Computed properties of Ti5NbAl6 (Immm)

The starting structure is a guess, made by putting other elements into another crystal's structure, and relaxing or resizing it with learned potentials.

We optimised the atoms and lattice with plane-wave r2SCAN in our DFT code, keeping the symmetry. We then ran the hybrid HSE06 (our DFT code) on the result. For comparison we relaxed it with PBEsol (our DFT code) and the machine-learned potential PET-OMat-S.

Computing times, on virtual CPUs of a shared AMD EPYC server
Method | k-points | One run
r2SCAN (our DFT code) | 8×8×8 | 95 s on 1 CPU
r2SCAN (VASP) | 8×8×8 | not given
PBEsol (our DFT code) | 8×8×8 | 57 s on 1 CPU
r2SCAN+SOC (our DFT code) | 8×8×8 | 2.1 min on 2 CPUs
TM (VASP) | 8×8×8 | not given
HSE06 (our DFT code) | 8×8×8 | 58 s on 12 CPUs
HSEsol (our DFT code) | 8×8×8 | 62 s on 12 CPUs
PET-OMat-S | n/a | under 1 s on 1 CPU
One run is the wall time to compute the 12-atom cell from scratch, at fixed geometry with those k-points, plus any analysis of its bands, orbitals and charges, which differs between methods.

HSE06 tends to make a metal's bands too wide and its moments too large, so a GGA is often nearer to measurement. The density of states is a broadened average over interpolated bands, and can be 20% or more from the value at the Fermi level itself.

Orthorhombic, Immm (No. 71), with a = 3.968 Å, b = 8.173 Å, c = 11.944 Å
Al 4h (1/2, 0.248, 0), 8l (0, 0.249, 0.1674)
Ti 2a (0, 0, 0), 4i (0, 0, 1/3), 4j (1/2, 0, 0.1668)
Nb 2d (0, 1/2, 0)

Property | Method and value
Formation energy (eV/atom) | r2SCAN gives −0.450, PBEsol gives −0.404, PET-OMat-S gives −0.407
Volume per atom (Å³) | r2SCAN gives 16.14, PBEsol gives 15.86, PET-OMat-S gives 16.31
Bulk modulus (GPa) | PBEsol gives 126, PET-OMat-S gives 117
Density of states within 0.4 eV of E_F (states/eV per atom) | r2SCAN gives 0.73, HSE06 gives 0.52, PBEsol gives 0.81
Shear modulus (GPa) | PBEsol gives 72, PET-OMat-S gives 64
Debye temperature from elasticity (K) | PBEsol gives 538, PET-OMat-S gives 512
Highest phonon at Γ (cm⁻¹) | PBEsol gives 331, PET-OMat-S gives 316

It has no band gap in r2SCAN, and the states at the Fermi level are mainly Ti d. It has none in HSE06 or HSEsol either.

At 0 K, PBEsol finds no imaginary vibration at the zone centre.